Relaxed structures from a DFT study of one triplet O2 molecule in amorphous SiO2 with one OH group to six Si (modelled as Si36O75H6)

They can include metastable forms, forms that only their symmetry keeps from distorting, and reference structures, such as a clean host or a free molecule. Many lattices were held, and may come from another functional. Learned potentials proposed many of the starting structures, and made any amorphous part.

A cell of the film with one added O2 (6 H, 77 O and 36 Si atoms, net moment 2 μB), relaxed in r2SCAN+rVV10:
119
Lattice="11.7475 0.0264 -0.0917 0.0264 11.8436 -0.0586 -0.0916 -0.0584 12.0127" pbc="T T T"
Si 2.805 6.464 0.08
Si 5.597 10.463 0.114
O 9.133 10.753 0.276
Si 9.984 7.424 0.368
O 1.956 7.803 0.423
O 9.595 5.874 0.507
O 0.506 9.976 0.468
O 2.033 5.142 0.56
Si 9.508 0.436 0.655
O 4.269 6.691 0.742
O 11.125 0.484 0.831
Si 10.027 4.343 0.809
O 4.945 9.297 1.014
O 6.018 11.758 0.984
Si 2.728 1.568 1.122
O 1.966 0.159 1.319
Si 0.555 11.29 1.4
O 11.456 4.35 1.546
O 1.788 2.761 1.639
O 8.916 3.612 1.741
Si 1.314 4.293 1.718
Si 4.773 7.865 1.739
O 10.444 8.051 1.776
O 4.102 1.544 1.967
O 8.905 0.975 2.062
Si 5.601 1 2.184
O 6.647 2.231 2.169
O 6.203 7.463 2.394
Si 8.224 2.371 2.543
O 7.497 9.774 2.839
O 3.607 8.016 2.861
O 0.355 10.879 2.947
O 1.753 4.988 3.103
H 6.993 10.56 3.105
Si 10.186 7.788 3.341
Si 7.185 8.294 3.397
O 5.712 0.175 3.589
O 8.603 7.544 3.589
O 10.989 6.453 3.763
O 8.38 2.554 4.153
Si 3.269 8.782 4.233
O 10.778 9.039 4.159
Si 0.331 9.974 4.281
O 4.148 10.12 4.292
O 1.693 9.065 4.379
O 2.246 2.888 4.582
Si 1.905 4.471 4.617
O 6.951 4.61 4.716
O 6.438 8.342 4.829
Si 4.813 11.507 4.761
O 4.939 2.672 4.895
H 5.373 3.541 4.915
O 9.632 4.644 5.045
O 3.526 0.615 5.149
Si 10.901 5.606 5.134
Si 8.279 3.794 5.199
H 6.665 5.386 5.231
Si 3.48 2.214 5.385
O 0.498 4.69 5.407
O 3.14 5.191 5.36
H 3.249 6.158 5.419
O 3.87 7.821 5.436
O 0.165 10.912 5.58
Si 5.421 7.888 5.981
O 5.792 11.291 6.027
O 10.747 6.669 6.335
O 5.898 6.416 6.473
O 8.151 3.451 6.791
O 3.104 2.49 6.947
H 0.217 3.331 6.938
O 5.51 8.938 7.185
Si 0.042 10.759 7.187
Si 6.162 10.417 7.34
O 5.06 4.123 7.441
O 11.373 2.917 7.473
O 7.753 10.247 7.485
O 1.153 9.673 7.614
O 10.34 10.245 7.554
Si 5.711 5.542 7.843
Si 10.162 6.733 7.841
O 0.328 0.332 7.927
O 9.049 7.938 7.915
Si 3.659 3.557 8.007
Si 8.352 4.215 8.22
O 9.574 5.266 8.191
O 2.315 7.418 8.22
Si 9.035 9.549 8.183
O 2.648 4.807 8.266
O 7.101 5.207 8.542
Si 0.068 1.761 8.625
Si 1.978 8.906 8.746
O 5.521 11.107 8.653
O 4.702 6.366 8.788
O 11.393 7.051 8.818
Si 3.084 6.211 8.943
O 3.417 9.597 8.964
O 3.119 0.327 9.31
O 3.899 2.827 9.429
O 8.466 3.118 9.405
O 1.353 2.201 9.505
Si 4.137 10.93 9.479
O 10.599 1.623 9.579
H 11.221 7.169 9.771
O 8.964 9.831 9.78
Si 2.821 1.756 9.991
O 1.204 8.98 10.165
Si 9.497 2.41 10.438
O 2.799 6.254 10.508
O 4.392 10.858 11.063
Si 8.353 9.656 11.264
O 6.761 9.867 11.274
O 10.123 3.558 11.392
O 11.171 7.656 11.402
O 8.855 1.31 11.451
O 2.969 1.727 11.58
O 6.404 4.383 11.675
Si 0.746 8.597 11.651
O 8.623 8.144 11.778
O 5.309 3.905 11.939

A cell of the film with one added O2 (6 H, 77 O and 36 Si atoms, net moment 2 μB), relaxed in r2SCAN+rVV10:
119
Lattice="11.7475 0.0264 -0.0917 0.0264 11.8436 -0.0586 -0.0916 -0.0584 12.0127" pbc="T T T"
Si 2.784 6.462 0.078
Si 5.595 10.448 0.11
O 9.124 10.759 0.288
Si 9.988 7.426 0.362
O 1.949 7.812 0.414
O 9.605 5.875 0.479
O 0.493 9.983 0.454
O 1.994 5.148 0.553
Si 9.497 0.444 0.651
O 4.247 6.665 0.75
O 11.114 0.491 0.832
Si 10.018 4.34 0.783
O 4.951 9.265 0.991
O 6.006 11.737 0.993
Si 2.72 1.559 1.121
O 1.953 0.154 1.314
Si 0.54 11.29 1.395
O 11.435 4.325 1.543
O 1.784 2.758 1.63
O 8.881 3.627 1.695
Si 1.294 4.284 1.712
Si 4.766 7.845 1.735
O 10.459 8.037 1.773
O 8.889 0.997 2.05
O 4.087 1.522 1.977
O 6.62 2.235 2.134
Si 5.592 0.991 2.181
O 6.19 7.439 2.401
Si 8.194 2.394 2.51
O 7.476 9.752 2.808
O 3.601 8.024 2.852
O 0.339 10.875 2.941
O 1.737 4.976 3.097
H 7.015 10.551 3.104
Si 10.189 7.776 3.337
Si 7.18 8.277 3.389
O 5.728 0.187 3.597
O 8.604 7.535 3.574
O 10.989 6.443 3.764
O 8.343 2.597 4.115
Si 3.273 8.79 4.226
O 10.781 9.025 4.157
Si 0.326 9.97 4.276
O 4.162 10.124 4.289
O 1.698 9.078 4.372
O 2.253 2.882 4.58
Si 1.906 4.464 4.61
O 6.956 4.664 4.702
O 6.448 8.336 4.831
Si 4.834 11.507 4.766
O 4.946 2.685 4.903
H 5.348 3.568 4.912
O 9.643 4.629 5.047
O 8.896 11.58 4.963
Si 10.906 5.597 5.136
O 3.549 0.616 5.163
Si 8.264 3.818 5.182
H 6.661 5.419 5.243
O 3.148 5.188 5.339
Si 3.488 2.214 5.389
O 0.506 4.686 5.411
H 3.25 6.156 5.404
O 3.872 7.822 5.425
O 0.157 10.906 5.576
O 9.062 0.513 5.949
Si 5.421 7.888 5.977
O 5.817 11.282 6.029
O 10.749 6.661 6.337
O 5.891 6.418 6.478
O 8.123 3.462 6.771
O 3.104 2.491 6.949
H 0.228 3.321 6.93
O 5.503 8.936 7.182
Si 0.043 10.747 7.184
Si 6.17 10.406 7.346
O 5.057 4.125 7.447
O 11.382 2.905 7.461
O 7.756 10.215 7.508
O 1.165 9.668 7.598
O 10.352 10.216 7.562
Si 5.707 5.544 7.849
Si 10.172 6.711 7.847
O 0.328 0.32 7.924
O 9.063 7.916 7.943
Si 3.656 3.559 8.011
Si 8.34 4.208 8.207
O 9.574 5.244 8.182
O 2.319 7.418 8.214
Si 9.046 9.528 8.202
O 2.642 4.808 8.262
O 7.099 5.209 8.544
Si 0.067 1.75 8.617
Si 1.984 8.907 8.738
O 5.527 11.104 8.653
O 4.698 6.364 8.797
O 11.41 7.007 8.822
Si 3.078 6.21 8.943
O 3.422 9.597 8.96
O 3.127 0.328 9.307
O 3.89 2.834 9.437
O 8.453 3.104 9.387
O 1.347 2.188 9.507
Si 4.142 10.929 9.477
O 10.59 1.613 9.562
H 11.236 7.142 9.772
O 8.984 9.825 9.796
Si 2.819 1.752 9.992
O 1.202 8.986 10.152
Si 9.49 2.403 10.419
O 2.783 6.252 10.507
O 4.39 10.852 11.062
Si 8.354 9.658 11.273
O 6.763 9.871 11.264
O 8.85 1.306 11.437
O 10.12 3.554 11.366
O 11.166 7.667 11.387
O 2.972 1.719 11.582
Si 0.741 8.606 11.639
O 8.619 8.149 11.796

A cell of the film with one added O2 (6 H, 77 O and 36 Si atoms, net moment 2 μB), relaxed in r2SCAN+rVV10:
119
Lattice="11.7475 0.0264 -0.0917 0.0264 11.8436 -0.0586 -0.0916 -0.0584 12.0127" pbc="T T T"
Si 2.797 6.473 0.077
Si 5.592 10.457 0.118
O 9.124 10.744 0.282
Si 9.983 7.411 0.358
O 1.948 7.81 0.431
O 9.59 5.86 0.482
O 0.491 9.98 0.46
O 2.03 5.147 0.552
Si 9.489 0.429 0.66
O 4.263 6.689 0.737
O 11.105 0.481 0.845
Si 10.028 4.333 0.801
O 4.937 9.293 1.017
O 6.009 11.753 0.987
Si 2.721 1.561 1.128
O 1.947 0.16 1.327
Si 0.538 11.285 1.403
O 11.456 4.361 1.536
O 1.788 2.766 1.625
O 8.914 3.606 1.734
Si 1.312 4.297 1.712
Si 4.772 7.858 1.738
O 10.448 8.024 1.771
O 4.088 1.529 1.986
O 8.871 0.968 2.06
Si 5.594 0.998 2.184
O 6.626 2.241 2.151
O 6.204 7.458 2.389
Si 8.203 2.374 2.535
O 7.501 9.764 2.838
O 3.614 8.005 2.868
O 0.346 10.857 2.948
O 1.756 4.99 3.097
H 7.006 10.554 3.108
Si 10.185 7.76 3.335
Si 7.186 8.284 3.394
O 5.72 0.181 3.593
O 11.315 2.057 3.583
O 8.601 7.527 3.581
O 10.98 6.423 3.757
O 8.339 2.556 4.146
Si 3.276 8.781 4.234
O 10.782 9.007 4.155
Si 0.329 9.947 4.278
O 4.145 10.127 4.283
O 1.697 9.051 4.378
O 2.286 2.903 4.572
Si 1.926 4.482 4.611
O 6.974 4.644 4.718
O 11.207 1.77 4.768
O 6.442 8.334 4.828
Si 4.819 11.508 4.761
O 4.967 2.672 4.935
H 5.376 3.552 4.937
O 9.663 4.591 5.051
Si 10.909 5.583 5.134
O 3.537 0.621 5.159
Si 8.277 3.792 5.201
H 6.685 5.409 5.25
O 3.161 5.207 5.346
Si 3.497 2.218 5.398
O 0.523 4.695 5.412
H 3.258 6.174 5.42
O 3.878 7.832 5.446
O 0.158 10.883 5.576
Si 5.431 7.888 5.987
O 5.796 11.283 6.026
O 10.736 6.652 6.327
O 5.902 6.416 6.483
O 8.139 3.451 6.793
O 3.093 2.494 6.955
H 0.224 3.355 6.973
O 5.528 8.935 7.191
Si 0.044 10.768 7.186
Si 6.173 10.418 7.342
O 5.046 4.126 7.449
O 11.383 2.968 7.528
O 7.764 10.258 7.483
O 1.164 9.698 7.625
O 10.349 10.255 7.572
Si 10.157 6.731 7.835
O 0.322 0.362 7.885
Si 5.702 5.541 7.851
O 9.054 7.944 7.907
Si 3.646 3.562 8.018
Si 8.342 4.213 8.225
O 9.556 5.272 8.194
O 2.309 7.426 8.209
Si 9.04 9.554 8.187
O 2.633 4.812 8.269
Si 0.064 1.766 8.634
O 7.086 5.196 8.557
Si 1.983 8.914 8.748
O 5.532 11.106 8.655
O 4.691 6.37 8.789
O 11.393 7.046 8.808
Si 3.071 6.22 8.94
O 3.427 9.594 8.964
O 3.131 0.327 9.305
O 3.883 2.837 9.443
O 8.466 3.114 9.408
O 1.345 2.175 9.535
Si 4.146 10.928 9.478
O 10.587 1.599 9.574
H 11.225 7.165 9.761
O 8.958 9.825 9.785
Si 2.823 1.746 10.001
O 1.208 8.98 10.166
Si 9.493 2.394 10.437
O 2.781 6.275 10.504
O 4.391 10.854 11.063
Si 8.347 9.648 11.268
O 6.756 9.858 11.28
O 8.844 1.298 11.449
O 10.131 3.534 11.392
O 11.169 7.653 11.392
O 2.985 1.705 11.589
Si 0.74 8.599 11.65
O 8.621 8.136 11.779

A cell of the film with one added O2 (6 H, 77 O and 36 Si atoms, net moment 2 μB), relaxed in r2SCAN+rVV10:
119
Lattice="11.7475 0.0264 -0.0917 0.0264 11.8436 -0.0586 -0.0916 -0.0584 12.0127" pbc="T T T"
Si 2.804 6.51 0.053
Si 5.616 10.508 0.106
O 9.149 10.751 0.283
Si 9.978 7.419 0.366
O 1.919 7.818 0.414
O 0.507 10.005 0.44
O 9.593 5.866 0.485
O 2.115 5.169 0.598
O 4.285 6.817 0.637
Si 9.517 0.436 0.658
O 11.135 0.502 0.824
Si 10.048 4.342 0.797
O 6.062 11.805 0.956
Si 2.741 1.574 1.131
O 4.955 9.387 1.052
O 1.971 0.173 1.349
Si 0.558 11.3 1.396
O 5.214 4.4 1.544
O 11.492 4.38 1.5
O 1.82 2.783 1.644
Si 1.346 4.316 1.721
Si 4.777 7.925 1.709
O 8.956 3.606 1.753
O 10.466 8.021 1.775
O 4.125 1.548 1.963
O 8.929 0.969 2.073
Si 5.625 1.006 2.185
O 6.681 2.226 2.206
O 6.204 7.494 2.357
Si 8.26 2.367 2.561
O 4.694 4.654 2.623
O 3.606 8.022 2.831
O 7.523 9.781 2.865
O 0.339 10.864 2.934
O 1.73 4.996 3.128
H 6.999 10.559 3.114
Si 10.19 7.764 3.339
Si 7.19 8.291 3.384
O 5.712 0.155 3.574
O 8.603 7.526 3.563
O 10.986 6.431 3.776
O 8.416 2.545 4.17
Si 3.267 8.773 4.214
O 10.778 9.018 4.156
Si 0.324 9.962 4.27
O 4.152 10.106 4.292
O 1.692 9.062 4.364
O 2.265 2.88 4.577
Si 1.909 4.46 4.629
O 6.968 4.596 4.718
O 6.44 8.31 4.815
Si 4.819 11.494 4.755
O 4.958 2.643 4.931
H 5.376 3.519 4.928
O 9.641 4.633 5.082
O 3.533 0.6 5.154
Si 8.29 3.781 5.218
H 6.669 5.369 5.231
Si 10.911 5.593 5.154
Si 3.485 2.197 5.395
O 0.506 4.673 5.43
O 3.147 5.177 5.37
H 3.262 6.145 5.409
O 3.867 7.8 5.408
O 0.152 10.904 5.565
Si 5.415 7.872 5.964
O 5.812 11.278 6.011
O 10.763 6.66 6.351
O 5.885 6.404 6.474
O 8.139 3.436 6.807
O 3.091 2.479 6.953
H 0.216 3.347 6.951
O 5.496 8.93 7.162
Si 0.036 10.763 7.174
Si 6.164 10.402 7.328
O 5.043 4.116 7.448
O 11.371 2.932 7.484
O 7.751 10.218 7.494
O 1.161 9.691 7.6
O 10.341 10.242 7.554
Si 5.692 5.536 7.847
O 0.315 0.342 7.905
Si 10.172 6.714 7.855
O 9.071 7.927 7.936
Si 3.638 3.558 8.008
Si 8.334 4.21 8.232
O 2.622 4.809 8.248
O 9.558 5.256 8.195
O 2.312 7.432 8.188
Si 9.043 9.539 8.192
O 7.082 5.203 8.549
Si 0.053 1.76 8.622
O 5.518 11.101 8.633
Si 1.976 8.915 8.732
O 4.678 6.359 8.789
O 11.409 7.001 8.834
Si 3.055 6.215 8.923
O 3.415 9.599 8.976
O 3.121 0.334 9.299
O 3.869 2.843 9.44
O 8.444 3.119 9.423
O 1.331 2.183 9.522
Si 4.14 10.937 9.469
O 10.572 1.61 9.562
H 11.23 7.145 9.782
O 8.977 9.824 9.79
Si 2.807 1.753 9.995
O 1.185 8.983 10.142
Si 9.486 2.401 10.438
O 2.734 6.268 10.482
O 4.409 10.887 11.053
Si 8.36 9.657 11.273
O 6.77 9.881 11.271
O 10.13 3.543 11.386
O 11.145 7.682 11.383
O 8.85 1.305 11.458
O 2.966 1.713 11.584
Si 0.723 8.616 11.631
O 8.609 8.147 11.803

A cell of the film with one added O2 (6 H, 77 O and 36 Si atoms, net moment 2 μB), relaxed in r2SCAN+rVV10:
119
Lattice="11.7475 0.0264 -0.0917 0.0264 11.8436 -0.0586 -0.0916 -0.0584 12.0127" pbc="T T T"
Si 2.832 6.41 0.101
Si 5.551 10.488 0.119
O 9.092 10.726 0.264
Si 9.904 7.433 0.361
O 1.855 7.659 0.438
O 9.558 5.869 0.483
Si 9.483 0.408 0.636
O 2.204 5.037 0.643
O 0.554 9.921 0.562
O 4.287 6.747 0.728
O 11.105 0.431 0.802
Si 10.022 4.354 0.827
O 5.996 11.796 0.957
Si 2.68 1.581 1.14
O 4.917 9.351 1.067
O 1.955 0.154 1.336
Si 0.547 11.278 1.425
O 11.483 4.426 1.493
O 1.726 2.728 1.737
O 8.943 3.632 1.805
Si 1.329 4.286 1.762
Si 4.758 7.9 1.758
O 10.36 8.054 1.77
O 4.09 1.585 1.927
O 8.902 0.982 2.041
Si 5.583 1.032 2.166
O 6.649 2.248 2.167
O 6.187 7.504 2.417
Si 8.226 2.372 2.556
O 3.577 8.007 2.869
O 7.499 9.809 2.859
O 0.332 10.925 2.985
H 6.983 10.593 3.104
O 1.702 5.006 3.153
Si 10.145 7.8 3.342
Si 7.165 8.334 3.42
O 5.673 0.196 3.567
O 8.568 7.563 3.629
O 10.952 6.463 3.748
O 10.751 9.053 4.142
O 8.365 2.533 4.173
Si 3.237 8.791 4.232
Si 0.303 9.983 4.292
O 4.101 10.141 4.252
O 1.66 9.065 4.379
O 2.172 2.932 4.661
Si 1.869 4.522 4.674
O 6.949 4.604 4.717
Si 4.753 11.531 4.726
O 4.882 2.703 4.84
O 6.406 8.401 4.844
H 5.335 3.558 4.899
O 9.636 4.625 5.035
O 3.462 0.644 5.081
Si 10.857 5.645 5.136
Si 8.275 3.789 5.205
H 6.669 5.394 5.214
Si 3.442 2.232 5.377
O 3.131 5.226 5.386
H 3.241 6.193 5.447
O 0.479 4.788 5.48
O 3.848 7.858 5.452
O 0.137 10.892 5.609
Si 5.402 7.919 5.994
O 5.693 11.324 6.022
O 10.625 6.741 6.295
O 5.882 6.435 6.455
O 8.152 3.483 6.806
H 0.158 3.308 6.907
O 3.15 2.455 6.962
O 5.494 8.963 7.203
Si -0.017 10.72 7.21
Si 6.085 10.47 7.341
O 11.309 2.838 7.391
O 5.078 4.119 7.46
O 10.263 10.226 7.537
O 7.681 10.375 7.492
O 1.079 9.627 7.654
Si 5.701 5.561 7.828
Si 10.016 6.846 7.787
O 8.831 7.983 7.806
O 0.275 0.282 7.965
Si 3.684 3.53 8.023
Si 8.344 4.259 8.23
O 9.545 5.345 8.193
Si 8.925 9.582 8.153
O 2.675 4.784 8.267
O 2.237 7.372 8.286
O 7.087 5.244 8.545
Si 0.023 1.739 8.595
O 11.194 7.359 8.749
O 5.427 11.142 8.654
O 4.688 6.401 8.754
Si 1.921 8.876 8.783
Si 3.085 6.189 8.959
O 3.364 9.579 8.955
O 3.022 0.305 9.354
O 1.322 2.216 9.434
O 3.886 2.791 9.447
O 8.465 3.166 9.419
Si 4.059 10.919 9.492
O 10.571 1.637 9.573
O 0.201 4.681 9.58
H 11.034 7.445 9.708
O 8.888 9.796 9.763
Si 2.759 1.758 9.993
O 1.207 8.963 10.23
Si 9.462 2.396 10.444
O 2.852 6.182 10.534
O 0.172 5.241 10.667
O 4.324 10.846 11.076
Si 8.286 9.642 11.254
O 6.699 9.881 11.265
O 8.82 1.262 11.418
O 11.066 7.742 11.39
O 10.072 3.495 11.451
O 2.841 1.78 11.588
Si 0.711 8.557 11.697
O 8.523 8.126 11.778

A cell of the film with one added O2 (6 H, 77 O and 36 Si atoms, net moment 2 μB), relaxed in r2SCAN+rVV10:
119
Lattice="11.7475 0.0264 -0.0917 0.0264 11.8436 -0.0586 -0.0916 -0.0584 12.0127" pbc="T T T"
Si 2.874 6.49 0.061
Si 5.661 10.496 0.1
Si 10.046 7.456 0.344
O 9.2 10.784 0.258
O 2.02 7.825 0.408
O 2.107 5.164 0.539
O 9.658 5.905 0.48
O 0.575 10.002 0.458
Si 9.576 0.466 0.635
O 4.337 6.72 0.724
O 11.193 0.512 0.815
Si 10.093 4.375 0.786
O 5.011 9.328 0.998
O 6.083 11.793 0.969
Si 2.794 1.605 1.101
O 2.037 0.191 1.283
Si 0.628 11.321 1.381
O 11.52 4.386 1.525
O 1.847 2.789 1.626
O 8.975 3.646 1.712
Si 1.378 4.323 1.699
Si 4.839 7.895 1.722
O 10.496 8.086 1.753
O 4.167 1.581 1.948
O 8.971 1.01 2.039
Si 5.665 1.033 2.17
O 6.711 2.264 2.17
O 6.269 7.496 2.381
Si 8.291 2.405 2.524
O 3.673 8.044 2.844
O 7.56 9.809 2.82
O 0.439 10.917 2.931
O 1.816 5.024 3.081
H 7.055 10.594 3.087
Si 10.248 7.827 3.321
Si 7.248 8.33 3.382
O 5.769 0.203 3.572
O 8.667 7.582 3.577
O 11.056 6.495 3.741
O 8.46 2.592 4.133
O 10.842 9.081 4.131
Si 3.332 8.809 4.216
Si 0.401 10.007 4.261
O 4.204 10.152 4.275
O 1.755 9.088 4.363
O 2.305 2.925 4.56
Si 1.969 4.509 4.595
O 7.018 4.64 4.698
Si 4.868 11.539 4.744
O 6.501 8.385 4.814
O 4.998 2.702 4.874
H 5.434 3.569 4.896
O 9.7 4.687 5.026
O 3.58 0.648 5.126
Si 10.968 5.649 5.114
Si 8.35 3.831 5.18
H 6.731 5.417 5.211
O 3.21 5.222 5.333
Si 3.537 2.246 5.362
O 0.566 4.736 5.389
H 3.321 6.189 5.398
O 3.937 7.851 5.42
O 0.236 10.944 5.561
Si 5.488 7.924 5.967
O 5.842 11.327 6.014
O 10.812 6.713 6.314
O 5.972 6.453 6.456
O 8.224 3.487 6.771
O 3.162 2.525 6.923
H 0.286 3.376 6.923
O 5.573 8.973 7.172
Si 0.107 10.797 7.168
Si 6.221 10.455 7.325
O 5.12 4.16 7.413
O 11.441 2.956 7.452
O 7.813 10.291 7.464
O 10.4 10.294 7.531
O 1.21 9.707 7.603
Si 5.775 5.574 7.823
Si 10.225 6.779 7.819
O 0.401 0.372 7.901
O 9.112 7.983 7.89
Si 3.718 3.597 7.979
Si 8.421 4.252 8.2
O 2.707 4.847 8.237
O 9.634 5.313 8.17
O 2.381 7.457 8.204
Si 9.096 9.595 8.161
O 7.161 5.232 8.528
Si 0.135 1.798 8.601
O 5.586 11.145 8.641
Si 2.041 8.944 8.732
O 4.766 6.4 8.765
O 11.456 7.099 8.796
Si 3.147 6.247 8.922
O 3.479 9.64 8.944
O 3.185 0.368 9.3
O 3.956 2.871 9.402
O 8.541 3.156 9.385
O 1.415 2.239 9.488
Si 4.201 10.968 9.466
O 10.665 1.652 9.553
H 11.287 7.207 9.751
O 9.025 9.874 9.758
Si 2.885 1.799 9.973
O 1.274 9.014 10.154
Si 9.568 2.439 10.416
O 2.863 6.283 10.488
O 4.455 10.892 11.05
Si 8.417 9.691 11.242
O 6.825 9.903 11.258
O 8.929 1.337 11.427
O 6.156 3.056 11.368
O 10.195 3.586 11.371
O 5.819 4.233 11.408
O 11.238 7.687 11.384
O 3.04 1.783 11.562
Si 0.814 8.625 11.638
O 8.689 8.176 11.746

A cell of the film with one added O2 (6 H, 77 O and 36 Si atoms, net moment 2 μB), relaxed in r2SCAN+rVV10:
119
Lattice="12.1212 -0.1404 -0.359 -0.1419 11.7578 -0.3131 -0.3611 -0.3112 11.8695" pbc="T T T"
O 7.954 0.921 -0.187
O 9.268 9.604 -0.199
O 0.416 0.034 0.021
Si 1.927 0.578 0.194
Si 7.609 4.338 0.206
O 10.503 1.399 0.281
O 8.801 3.327 0.598
O 7.936 5.87 0.574
O 1.769 2.09 0.731
Si 8.997 1.725 0.751
Si 2.221 3.631 0.76
O 6.278 3.78 0.915
O 2.532 11.343 0.928
O 3.452 7.652 1.172
O 3.719 3.61 1.339
Si 9.75 9.268 1.305
O 11.366 9.27 1.344
O 1.279 4.589 1.663
O 9.351 7.765 1.744
Si 5.097 4.172 1.923
Si 8.025 6.852 1.862
O 6.813 7.943 1.892
O 5.026 5.769 2.044
O 8.84 1.239 2.277
O 0.443 7.07 2.261
O 9.122 10.371 2.298
Si 3.96 6.895 2.503
Si 2.103 10.946 2.453
O 1.631 9.409 2.647
Si 0.226 8.61 2.708
Si 1.204 5.744 2.797
O 5.762 10.216 2.791
O 1.023 0.177 3.132
O 8.052 5.857 3.135
O 2.706 6.191 3.241
Si 6.128 8.688 3.153
Si 9.278 0.073 3.322
O 5.423 3.524 3.348
O 3.345 11.144 3.441
O 4.739 7.907 3.496
O 5.608 0.943 3.789
O 11.674 8.506 3.822
Si 4.915 11.195 3.768
O 10.777 0.334 3.875
O 0.345 2.541 4.072
O 0.401 5.169 4.067
H 7.987 6.141 4.055
Si 0.19 0.947 4.265
O 3.313 2.297 4.259
Si 4.935 2.336 4.297
H 7.465 0.643 4.446
O 7.147 8.669 4.402
O 8.252 0.09 4.572
H 2.855 1.862 4.992
Si 0.225 3.866 4.99
O 10.86 3.679 5.294
Si 11.165 8.686 5.333
O 5.046 10.795 5.327
O 9.573 9.028 5.402
O 0.853 0.584 5.705
Si 8.034 8.647 5.736
O 5.494 2.592 5.782
H 5.904 10.679 5.76
O 2.621 8.452 5.887
O 1.346 3.926 6.159
O 11.448 7.32 6.15
O 7.958 7.108 6.255
O -0.111 10.012 6.376
O 3.586 8.078 6.541
O 4.679 5.003 6.652
Si 0.386 11.493 6.731
Si 10.378 4.003 6.801
O 8.928 4.719 6.815
O 7.358 9.65 6.838
Si 4.852 3.43 6.998
H 5.284 5.633 7.068
O 3.378 2.791 7.318
O 11.499 5.012 7.428
O 11.462 0.307 7.528
Si 8.46 6.145 7.46
Si 1.938 3.501 7.599
Si 11.315 6.606 7.596
O 1.742 11.517 7.616
O 10.365 2.683 7.725
O 9.789 6.804 8.137
O 5.877 3.223 8.224
Si 11.553 1.737 8.282
O 0.888 2.504 8.323
O 7.211 5.988 8.461
Si 7.19 9.775 8.457
O 2.248 4.707 8.645
O 3.545 10.206 8.943
O 7.051 11.338 8.923
O 0.282 7.303 8.99
O 5.853 9.017 8.993
O 8.488 9.052 9.1
Si 2.102 10.898 9.06
H 7.237 5.352 9.198
O 0.925 9.83 9.355
Si 5.654 3.133 9.808
O 11.368 1.519 9.867
Si 4.683 9.637 9.94
O 9.857 11.039 9.9
Si 2.864 4.667 10.141
Si 0.349 8.51 10.067
O 5.664 1.579 10.236
O 4.267 3.854 10.194
O 10.951 8.627 10.183
Si 9.58 9.476 10.212
O 6.918 3.943 10.473
O 2.283 0.214 10.602
Si 6.494 0.236 10.571
O 3.118 6.166 10.656
O 5.329 10.857 10.807
Si 10.917 0.39 10.931
O 4.014 8.575 10.935
O 1.83 3.911 11.125
O 1.376 8.084 11.241
Si 2.894 7.541 11.463

A cell of the film with one added O2 (6 H, 77 O and 36 Si atoms, net moment 2 μB), relaxed in r2SCAN+rVV10:
119
Lattice="12.1212 -0.1404 -0.359 -0.1419 11.7578 -0.3131 -0.3611 -0.3112 11.8695" pbc="T T T"
O 7.957 0.917 -0.182
O 9.268 9.612 -0.204
O 0.415 0.039 0.02
Si 1.926 0.581 0.194
Si 7.608 4.336 0.204
O 10.504 1.412 0.274
O 8.793 3.325 0.614
O 7.937 5.869 0.567
O 1.769 2.091 0.736
Si 8.999 1.724 0.755
Si 2.218 3.632 0.756
O 6.271 3.786 0.907
O 2.531 11.342 0.924
O 3.45 7.658 1.172
O 3.715 3.619 1.337
Si 9.754 9.266 1.297
O 11.37 9.271 1.332
O 1.274 4.594 1.653
O 9.357 7.76 1.727
Si 5.094 4.179 1.919
Si 8.029 6.852 1.855
O 6.82 7.944 1.892
O 5.027 5.776 2.041
O 8.851 1.23 2.279
O 0.444 7.074 2.258
O 9.127 10.362 2.3
Si 3.961 6.9 2.501
Si 2.108 10.948 2.451
O 1.632 9.412 2.65
Si 0.225 8.614 2.702
Si 1.204 5.747 2.79
O 5.771 10.219 2.789
O 1.03 0.182 3.132
O 8.06 5.856 3.128
O 2.706 6.191 3.235
Si 6.133 8.69 3.152
Si 9.285 0.064 3.324
O 5.421 3.531 3.343
O 3.354 11.145 3.434
O 4.741 7.912 3.492
O 5.613 0.95 3.783
O 11.665 8.513 3.814
Si 4.923 11.201 3.763
O 10.784 0.323 3.878
H 7.982 6.139 4.047
O 0.34 2.541 4.07
O 0.401 5.169 4.06
Si 0.194 0.947 4.266
O 3.315 2.297 4.259
Si 4.938 2.342 4.294
H 7.475 0.645 4.448
O 7.151 8.668 4.402
O 8.258 0.083 4.573
H 2.861 1.871 4.999
Si 0.223 3.869 4.986
O 10.86 3.686 5.293
Si 11.166 8.69 5.329
O 5.056 10.809 5.324
O 9.574 9.028 5.411
O 0.859 0.589 5.706
Si 8.033 8.65 5.74
O 5.499 2.604 5.777
H 5.914 10.694 5.756
O 11.46 7.321 6.14
O 1.347 3.93 6.153
O 7.948 7.113 6.266
O -0.1 10.011 6.369
O 4.711 5.01 6.695
Si 0.389 11.496 6.73
Si 10.381 4.008 6.802
O 8.932 4.726 6.816
O 7.357 9.66 6.836
Si 4.863 3.427 7.004
H 5.337 5.615 7.118
O 3.381 2.798 7.309
O 11.502 5.017 7.429
O 11.462 0.307 7.525
Si 8.464 6.151 7.464
Si 1.94 3.503 7.592
Si 11.322 6.613 7.588
O 1.743 11.521 7.618
O 10.368 2.685 7.721
O 9.796 6.821 8.124
O 5.883 3.187 8.229
Si 11.555 1.738 8.277
O 0.891 2.503 8.312
O 7.225 5.981 8.475
Si 7.188 9.782 8.456
O 2.245 4.707 8.642
O 3.548 10.212 8.946
O 7.045 11.342 8.927
O 0.285 7.311 8.984
O 5.853 9.018 8.992
O 8.488 9.06 9.097
Si 2.105 10.903 9.062
H 7.258 5.337 9.205
O 0.929 9.835 9.361
Si 5.654 3.122 9.813
O 11.375 1.524 9.863
Si 4.683 9.635 9.942
O 9.857 11.047 9.896
Si 2.862 4.663 10.137
Si 0.348 8.513 10.066
O 4.268 3.855 10.185
O 10.95 8.633 10.176
Si 9.58 9.484 10.207
O 5.654 1.574 10.259
O 10.12 4.647 10.411
O 6.922 3.933 10.471
O 2.284 0.221 10.602
Si 6.492 0.232 10.581
O 3.112 6.16 10.661
O 5.333 10.848 10.816
Si 10.918 0.397 10.927
O 4.01 8.569 10.929
O 10.871 5.401 11.018
O 1.827 3.902 11.117
O 1.371 8.081 11.242
Si 2.889 7.539 11.462
